Relaxed structures from a DFT study of a vacancy of Ge in SiGe (F-43m)

They can include metastable forms and reference structures, such as a clean host or a free molecule. Learned potentials proposed many of the starting structures, and made any amorphous part.

A periodic cell (Ge127Si128), relaxed in DD-r2SCAN (7.7% exact exchange):
255
Lattice="-11.077 11.077 11.077 11.077 -11.077 11.077 11.077 11.077 -11.077" pbc="T T T"
Si 12.457 9.69 -6.919
Ge 13.863 5.562 -5.523
Ge 11.072 8.301 -5.534
Ge 8.307 11.078 -5.542
Si 6.92 6.899 -4.174
Si 9.688 9.689 -4.152
Si 6.914 12.468 -4.172
Si 15.237 4.2 -4.108
Si 12.467 6.933 -4.137
Ge 5.533 5.466 -2.842
Ge 11.077 5.542 -2.765
Ge 8.297 8.295 -2.781
Ge 5.538 11.077 -2.785
Ge 11.068 11.081 -2.759
Ge 2.779 13.859 -2.781
Ge 8.29 13.862 -2.793
Ge 13.863 2.785 -2.746
Si 15.239 1.391 -1.367
Si 6.92 4.134 -1.409
Si 12.467 4.171 -1.374
Si 4.16 6.877 -1.431
Si 9.679 6.919 -1.389
Si 1.417 9.685 -1.403
Si 6.914 9.684 -1.399
Si 12.446 9.695 -1.358
Si 4.162 12.47 -1.399
Si 9.659 12.469 -1.403
Si 1.397 15.235 -1.389
Ge 13.845 0.001 0.004
Ge 19.384 -0.001 0.004
Ge 5.541 2.754 -0.014
Ge 11.072 2.774 -0.007
Ge 16.618 2.783 0.016
Ge 2.786 5.515 -0.015
Ge 8.297 5.526 -0.013
Ge 13.844 5.568 0.02
Ge 0.058 8.286 -0.022
Ge 5.536 8.279 -0.029
Ge 11.049 8.31 0.002
Ge 2.789 11.077 -0.01
Ge 8.287 11.077 -0.01
Ge 0.027 13.844 0.002
Ge 5.54 13.875 -0.029
Ge 2.779 16.627 -0.013
Si 4.149 -1.379 1.379
Si 15.226 -1.391 1.391
Si 1.38 1.387 1.38
Si 6.927 1.378 1.379
Si 12.457 1.389 1.383
Si 18.004 1.391 1.391
Si 4.162 4.136 1.378
Si 9.688 4.155 1.381
Si 15.232 4.175 1.394
Si 1.417 6.905 1.377
Si 6.914 6.908 1.377
Si 12.446 6.95 1.388
Si -1.303 9.666 1.358
Si 4.164 9.679 1.372
Si 9.662 9.693 1.385
Si 1.414 12.461 1.385
Si 6.912 12.475 1.372
Si -1.37 15.204 1.388
Si 4.162 15.245 1.377
Si 1.387 17.999 1.381
Si -1.381 20.765 1.383
Ge 2.768 -2.766 2.77
Ge 8.307 -2.766 2.769
Ge -0.001 0 2.769
Ge 5.538 0 2.769
Ge 11.076 0 2.769
Ge 16.615 0 2.769
Ge -2.766 2.78 2.773
Ge 2.768 2.765 2.769
Ge 8.307 2.765 2.77
Ge 13.842 2.78 2.766
Ge 0.008 5.549 2.765
Ge 5.538 5.523 2.769
Ge 11.068 5.549 2.773
Ge 2.789 8.298 2.769
Ge 8.287 8.298 2.769
Ge -2.731 8.358 2.753
Ge 0.035 11.077 2.769
Ge 5.538 11.077 2.769
Ge 11.041 11.077 2.769
Ge -2.731 13.796 2.786
Ge 2.789 13.856 2.769
Ge 8.287 13.856 2.769
Ge 0.008 16.605 2.773
Ge -2.766 19.374 2.766
Si 18.004 -1.391 4.148
Si 15.226 1.391 4.148
Si 9.688 -4.155 4.158
Si 4.162 -4.136 4.161
Si 6.927 -1.379 4.16
Si 12.457 -1.389 4.156
Si -1.381 1.389 4.156
Si 4.149 1.378 4.16
Si 9.696 1.387 4.158
Si 6.914 4.136 4.161
Si 1.387 4.155 4.158
Si 12.464 4.172 4.154
Si -1.371 6.95 4.151
Si 4.162 6.908 4.162
Si 9.659 6.905 4.162
Si 1.414 9.693 4.154
Si 6.912 9.679 4.167
Si 12.379 9.666 4.181
Si -1.303 12.488 4.181
Si 4.164 12.475 4.167
Si 9.662 12.461 4.154
Si 1.417 15.249 4.162
Si -1.389 17.982 4.154
Ge 11.072 -2.774 5.546
Ge 16.618 -2.783 5.523
Ge 2.765 -0.003 5.55
Ge 8.311 0.003 5.55
Ge 13.845 -0.001 5.535
Ge 0.003 2.774 5.546
Ge 11.081 2.776 5.543
Ge 16.612 2.783 5.523
Ge -2.768 5.568 5.518
Ge 13.856 5.574 5.525
Ge 0.027 8.31 5.537
Ge -2.731 11.093 5.489
Ge 2.789 11.077 5.549
Ge 8.287 11.077 5.549
Ge -2.78 16.58 5.525
Ge 8.297 -5.527 5.551
Ge 5.541 -2.754 5.553
Ge 5.535 2.754 5.553
Ge 2.779 5.526 5.551
Ge 8.29 5.515 5.554
Ge 5.54 8.279 5.567
Ge 11.018 8.286 5.561
Ge 0.058 13.868 5.56
Ge 5.536 13.875 5.567
Si -4.156 7.035 6.812
Si 9.679 -6.919 6.927
Si 12.467 -4.171 6.913
Si 6.92 -4.134 6.948
Si 4.155 -1.375 6.945
Si 9.689 -1.385 6.942
Si 15.239 -1.392 6.905
Si 1.387 1.384 6.942
Si 6.921 1.375 6.945
Si 12.465 1.388 6.925
Si 4.156 4.134 6.948
Si 9.686 4.143 6.94
Si -1.391 4.171 6.913
Si 15.233 4.178 6.903
Si 1.397 6.919 6.927
Si 12.45 6.927 6.92
Si -1.37 9.695 6.897
Si 4.162 9.684 6.938
Si 9.659 9.685 6.941
Si -4.157 12.441 6.861
Si 1.417 12.469 6.941
Si 6.914 12.47 6.938
Si -1.374 15.227 6.92
Si 6.916 6.877 6.969
Ge -5.534 5.611 8.235
Ge 8.297 -8.295 8.32
Ge 11.077 -5.543 8.304
Ge 8.297 -2.756 8.344
Ge 13.863 -2.785 8.284
Ge 2.767 -2.749 8.338
Ge 5.538 0 8.343
Ge 11.085 -0.004 8.319
Ge 8.309 2.749 8.338
Ge 2.779 2.756 8.344
Ge -0.001 5.542 8.304
Ge 11.076 5.534 8.312
Ge -2.768 8.328 8.278
Ge 2.779 8.295 8.32
Ge 8.29 8.292 8.331
Ge -5.539 11.077 8.273
Ge 0.008 11.081 8.297
Ge 5.538 11.077 8.323
Ge 11.068 11.073 8.297
Ge -2.78 13.833 8.272
Ge 5.533 -5.466 8.38
Ge 5.543 5.466 8.38
Si -4.162 4.2 9.646
Si 9.688 -9.689 9.691
Si 6.92 -6.899 9.712
Si 12.467 -6.934 9.676
Si 9.703 -4.15 9.696
Si 9.707 1.382 9.719
Si 1.373 4.15 9.696
Si -6.921 6.943 9.668
Si -1.391 6.933 9.676
Si 4.156 6.898 9.712
Si 9.686 6.906 9.703
Si -4.156 9.702 9.671
Si 1.388 9.689 9.691
Si 6.914 9.685 9.71
Si -6.922 12.452 9.671
Si -1.388 12.461 9.674
Si 4.155 -4.042 9.804
Si 6.92 -1.364 9.754
Si 4.156 1.364 9.754
Si 6.921 4.042 9.804
Ge 11.072 -8.301 11.072
Ge 8.297 -5.503 11.09
Ge 2.729 0.016 11.126
Ge 8.346 -0.016 11.127
Ge -0.059 2.791 11.055
Ge 2.779 5.502 11.09
Ge 8.309 5.508 11.097
Ge -2.787 5.562 11.062
Ge -5.542 8.323 11.063
Ge 0.004 8.3 11.072
Ge 5.535 8.293 11.093
Ge 11.08 8.303 11.07
Ge -8.312 11.08 11.066
Ge -2.766 11.074 11.066
Ge 5.497 -2.572 11.274
Ge 5.579 2.572 11.274
Si 1.302 1.411 12.435
Si 9.688 -6.905 12.462
Si 6.92 -4.092 12.483
Si 4.156 4.091 12.483
Si -1.418 4.172 12.454
Si -4.163 6.941 12.455
Si 1.387 6.905 12.462
Si 6.921 6.902 12.472
Si -1.381 9.69 12.457
Si 4.103 -1.06 12.785
Si 6.973 1.06 12.785
Ge 5.538 -5.503 13.846
Ge 2.73 2.719 13.83
Ge -0.009 5.527 13.842
Ge 5.538 5.503 13.846
Ge -5.539 5.554 13.846
Ge 2.765 8.297 13.85
Ge 2.73 -2.719 13.863
Si 6.972 -1.06 14.907
Si 4.104 1.06 14.907
Si 6.921 -6.902 15.221
Si 4.156 -4.092 15.21
Si 1.369 4.127 15.228
Si 6.92 4.092 15.21
Si -4.163 4.168 15.239
Si 4.155 6.902 15.221
Ge 5.579 -2.573 16.419
Ge 5.497 2.572 16.419
Ge 2.73 -0.016 16.566
Ge -0.028 2.767 16.614
Ge 2.767 5.508 16.595
Si 4.156 -1.364 17.938
Si 4.155 4.042 17.889
Si 1.369 1.382 17.974
Ge 2.779 -2.756 19.349
Ge 2.767 2.749 19.355
Si 1.387 -1.384 20.751

A periodic cell (Ge127Si128), relaxed in r2SCAN:
255
Lattice="-11.0935 11.0935 11.0935 11.0935 -11.0935 11.0935 11.0935 11.0935 -11.0935" pbc="T T T"
Si 12.475 9.705 -6.929
Ge 13.882 5.569 -5.532
Ge 11.089 8.313 -5.542
Ge 8.319 11.094 -5.55
Si 6.93 6.91 -4.179
Si 9.702 9.703 -4.158
Si 6.924 12.487 -4.177
Si 15.259 4.204 -4.115
Si 12.485 6.943 -4.143
Ge 13.882 2.788 -2.751
Ge 5.541 5.477 -2.843
Ge 11.093 5.55 -2.769
Ge 8.309 8.308 -2.785
Ge 5.546 11.093 -2.788
Ge 11.085 11.097 -2.762
Ge 8.303 13.882 -2.795
Si 15.261 1.393 -1.369
Si 6.93 4.141 -1.41
Si 12.485 4.176 -1.376
Si 4.165 6.889 -1.431
Si 9.693 6.929 -1.39
Si 1.417 9.699 -1.403
Si 6.924 9.699 -1.4
Si 12.466 9.71 -1.36
Si 4.167 12.488 -1.4
Si 9.675 12.487 -1.403
Si 1.398 15.257 -1.39
Ge 13.865 0.001 0.004
Ge 19.413 -0.001 0.004
Ge 5.548 2.758 -0.013
Ge 11.088 2.778 -0.006
Ge 16.642 2.787 0.015
Ge 2.789 5.524 -0.015
Ge 8.309 5.535 -0.012
Ge 13.864 5.575 0.02
Ge 0.054 8.3 -0.02
Ge 5.544 8.293 -0.027
Ge 11.067 8.322 0.002
Ge 2.791 11.093 -0.009
Ge 8.3 11.093 -0.009
Ge 0.025 13.865 0.002
Ge 5.547 13.894 -0.027
Ge 2.782 16.652 -0.012
Si 4.155 -1.381 1.381
Si 15.248 -1.393 1.393
Si 1.382 1.389 1.383
Si 6.936 1.381 1.381
Si 12.475 1.391 1.385
Si 18.03 1.392 1.393
Si 4.167 4.143 1.38
Si 9.702 4.161 1.383
Si 15.254 4.18 1.397
Si 1.417 6.916 1.38
Si 6.924 6.919 1.379
Si 12.466 6.959 1.39
Si -1.312 9.681 1.362
Si 4.169 9.694 1.374
Si 9.678 9.707 1.388
Si 1.413 12.479 1.388
Si 6.923 12.493 1.374
Si -1.374 15.227 1.39
Si 4.167 15.267 1.379
Si 1.389 18.025 1.383
Si -1.384 20.796 1.385
Ge 2.772 -2.77 2.775
Ge 8.319 -2.77 2.773
Ge -0.001 0 2.774
Ge 5.546 0 2.774
Ge 11.092 0 2.774
Ge 16.639 0 2.774
Ge -2.771 2.784 2.777
Ge 2.772 2.77 2.773
Ge 8.319 2.77 2.775
Ge 13.862 2.784 2.771
Ge 5.546 5.532 2.774
Ge 0.006 5.557 2.77
Ge 11.085 5.557 2.778
Ge 2.791 8.311 2.774
Ge 8.3 8.311 2.774
Ge -2.741 8.37 2.761
Ge 0.031 11.093 2.774
Ge 5.546 11.093 2.774
Ge 11.06 11.093 2.774
Ge -2.741 13.816 2.786
Ge 2.791 13.876 2.774
Ge 8.3 13.876 2.774
Ge 0.006 16.63 2.778
Ge -2.771 19.403 2.771
Si 9.702 -4.162 4.164
Si 4.167 -4.143 4.167
Si 6.936 -1.381 4.166
Si 12.475 -1.391 4.162
Si 18.03 -1.393 4.155
Si -1.384 1.391 4.162
Si 4.155 1.381 4.166
Si 9.709 1.389 4.165
Si 15.248 1.392 4.155
Si 6.924 4.143 4.167
Si 1.389 4.161 4.164
Si 12.482 4.177 4.16
Si 4.167 6.919 4.168
Si 9.674 6.916 4.168
Si -1.374 6.959 4.158
Si 1.413 9.707 4.16
Si 6.923 9.694 4.173
Si 12.403 9.681 4.186
Si -1.312 12.505 4.186
Si 4.169 12.493 4.173
Si 9.678 12.479 4.16
Si 1.417 15.27 4.168
Si -1.391 18.009 4.16
Ge 16.642 -2.787 5.532
Ge 13.865 -0.001 5.544
Ge 16.636 2.787 5.532
Ge -2.773 5.576 5.528
Ge 13.875 5.581 5.534
Ge 0.025 8.322 5.545
Ge -2.741 11.106 5.497
Ge -2.784 16.606 5.534
Ge 8.309 -5.535 5.559
Ge 5.548 -2.759 5.561
Ge 11.088 -2.778 5.554
Ge 2.768 -0.003 5.558
Ge 8.323 0.003 5.558
Ge 0.003 2.778 5.554
Ge 5.543 2.758 5.561
Ge 11.096 2.78 5.552
Ge 2.782 5.535 5.559
Ge 8.303 5.524 5.562
Ge 5.547 8.293 5.574
Ge 11.037 8.3 5.567
Ge 2.791 11.093 5.556
Ge 8.3 11.093 5.556
Ge 0.054 13.887 5.567
Ge 5.544 13.894 5.574
Si -4.163 7.041 6.826
Si 9.693 -6.93 6.938
Si 12.485 -4.176 6.924
Si 15.261 -1.393 6.917
Si 12.482 1.39 6.935
Si 9.7 4.15 6.95
Si -1.394 4.176 6.924
Si 15.255 4.183 6.915
Si 1.398 6.929 6.938
Si 12.469 6.937 6.93
Si -1.374 9.71 6.908
Si 4.167 9.699 6.948
Si -4.164 12.46 6.873
Si 6.924 12.488 6.948
Si -1.378 15.25 6.93
Si 6.93 -4.141 6.957
Si 4.161 -1.377 6.954
Si 9.702 -1.387 6.951
Si 1.389 1.386 6.951
Si 6.93 1.377 6.954
Si 4.161 4.141 6.957
Si 6.926 6.889 6.978
Si 9.675 9.699 6.951
Si 1.417 12.487 6.951
Ge 8.309 -8.308 8.332
Ge 11.093 -5.551 8.317
Ge 2.771 -2.754 8.349
Ge 13.882 -2.788 8.298
Ge 11.1 -0.004 8.331
Ge 8.32 2.754 8.349
Ge 13.876 2.785 8.309
Ge 11.092 5.543 8.324
Ge -5.544 5.616 8.251
Ge -0.002 5.55 8.317
Ge -2.773 8.339 8.291
Ge 2.782 8.308 8.332
Ge 8.303 8.305 8.343
Ge -5.548 11.093 8.286
Ge 0.006 11.097 8.31
Ge 5.546 11.093 8.335
Ge 11.085 11.089 8.31
Ge -2.784 13.854 8.286
Ge 5.541 -5.477 8.39
Ge 8.309 -2.761 8.355
Ge 5.546 0 8.355
Ge 2.782 2.76 8.355
Ge 5.55 5.477 8.39
Si 9.702 -9.703 9.706
Si 6.93 -6.91 9.726
Si 12.485 -6.944 9.691
Si 9.716 -4.157 9.711
Si 9.719 1.384 9.733
Si -4.168 4.204 9.663
Si 1.375 4.156 9.711
Si -1.394 6.943 9.691
Si 4.161 6.91 9.726
Si 9.7 6.917 9.717
Si -6.932 6.952 9.684
Si -4.163 9.716 9.686
Si 1.389 9.703 9.706
Si 6.924 9.7 9.724
Si -6.933 12.47 9.686
Si -1.391 12.48 9.689
Si 4.161 -4.053 9.814
Si 6.93 -1.367 9.768
Si 4.161 1.367 9.768
Si 6.93 4.053 9.814
Ge 11.089 -8.314 11.089
Ge 8.309 -5.513 11.107
Ge 2.739 0.013 11.144
Ge 8.353 -0.013 11.144
Ge -0.056 2.794 11.073
Ge 2.782 5.512 11.107
Ge 8.32 5.518 11.113
Ge -2.791 5.569 11.079
Ge -5.551 8.335 11.08
Ge 0.003 8.313 11.089
Ge 5.543 8.307 11.109
Ge 11.096 8.315 11.087
Ge -8.325 11.096 11.083
Ge -2.771 11.09 11.083
Ge 5.506 -2.583 11.284
Ge 5.586 2.583 11.284
Si 9.702 -6.916 12.481
Si 6.93 -4.1 12.5
Si 1.31 1.412 12.455
Si 4.161 4.1 12.5
Si -1.419 4.177 12.473
Si 1.389 6.916 12.481
Si 6.93 6.913 12.49
Si -4.17 6.95 12.474
Si -1.384 9.705 12.476
Si 4.122 -1.069 12.799
Si 6.969 1.069 12.799
Ge 5.546 -5.512 13.867
Ge 2.738 -2.723 13.88
Ge 2.738 2.723 13.854
Ge -0.009 5.536 13.863
Ge 5.546 5.512 13.867
Ge -5.548 5.561 13.867
Ge 2.768 8.31 13.87
Si 6.969 -1.069 14.936
Si 4.122 1.069 14.936
Si 6.93 -6.913 15.244
Si 4.161 -4.1 15.234
Si 6.93 4.1 15.234
Si 4.161 6.913 15.244
Si 1.372 4.134 15.251
Si -4.17 4.174 15.261
Ge 5.586 -2.583 16.45
Ge 5.506 2.583 16.45
Ge 2.738 -0.013 16.59
Ge -0.027 2.771 16.638
Ge 2.771 5.518 16.621
Si 4.161 4.053 17.92
Si 4.161 -1.367 17.967
Si 1.372 1.384 18.001
Ge 2.782 -2.761 19.38
Ge 2.771 2.754 19.385
Si 1.389 -1.387 20.783
